Relaxed structures: Fm-3m Ca(100) on Fm-3m Pb(100)

4 cells of Ca(100) on 5 of Pb(100), with [01-1] along [01-3]; the film is strained by −0.1% and −0.1% in the plane and +0.1% along its normal. The learned potential PET-MAD placed the film on the substrate, for up to three pairs of terminations. DFT then relaxed up to 6 Å on each side of the interface, with the rest of the substrate held and the rest of the film rigid, and the same atoms of each slab alone.

The interface (Ca20Pb25), relaxed in r2SCAN+rVV10:
45
Lattice="3.5091 7.0181 0 -7.0181 3.5091 0 0 0 38.4" pbc="T T F"
Pb -3.511 3.505 7.513
Pb -0.002 3.505 7.513
Pb -3.511 7.014 7.513
Pb -0.002 7.014 7.513
Pb 3.507 7.014 7.513
Pb -1.76 1.749 9.883
Pb -5.269 5.258 9.883
Pb -1.76 5.258 9.883
Pb 1.749 5.258 9.883
Pb -1.76 8.767 9.883
Pb 0 0 12.446
Pb -3.509 3.509 12.446
Pb 0 3.509 12.446
Pb -3.509 7.018 12.446
Pb 0 7.018 12.446
Pb -1.577 1.853 14.742
Pb 1.849 5.025 14.77
Pb -1.986 5.146 14.764
Pb -1.887 8.986 14.797
Pb -5.294 5.244 15.07
Pb -0.005 7.028 16.447
Pb -0.482 0.872 17.783
Pb 1.021 3.969 17.821
Pb -2.964 5.87 17.828
Pb -4.475 2.829 17.974
Ca 0.02 6.888 19.744
Ca -1.71 3.383 19.768
Ca -3.505 8.651 19.774
Ca -5.259 5.174 20.118
Ca -0.91 0.754 22.687
Ca -4.364 2.465 22.656
Ca 0.889 4.32 22.692
Ca -2.565 6.024 22.682
Ca -1.737 3.39 25.476
Ca -5.246 5.145 25.476
Ca 0.017 6.899 25.476
Ca -3.492 8.654 25.476
Ca -0.86 0.758 28.24
Ca -4.37 2.512 28.24
Ca 0.894 4.267 28.24
Ca -2.615 6.021 28.24
Ca -1.734 3.389 30.927
Ca -5.243 5.144 30.927
Ca 0.02 6.898 30.927
Ca -3.489 8.653 30.927

The strained slab of Fm-3m Ca(100) alone (Ca20), relaxed in r2SCAN+rVV10:
20
Lattice="3.5091 7.0181 0 -7.0181 3.5091 0 0 0 24" pbc="T T F"
Ca -1.741 3.384 6.55
Ca -5.25 5.139 6.55
Ca 0.014 6.893 6.55
Ca -3.495 8.648 6.55
Ca -0.867 0.752 9.237
Ca -4.376 2.507 9.237
Ca 0.888 4.261 9.237
Ca -2.621 6.016 9.237
Ca -1.744 3.386 12
Ca -5.253 5.14 12
Ca 0.011 6.895 12
Ca -3.499 8.649 12
Ca -0.867 0.753 14.763
Ca -4.376 2.507 14.763
Ca 0.887 4.262 14.763
Ca -2.622 6.016 14.763
Ca -1.741 3.384 17.45
Ca -5.25 5.139 17.45
Ca 0.013 6.893 17.45
Ca -3.496 8.648 17.45
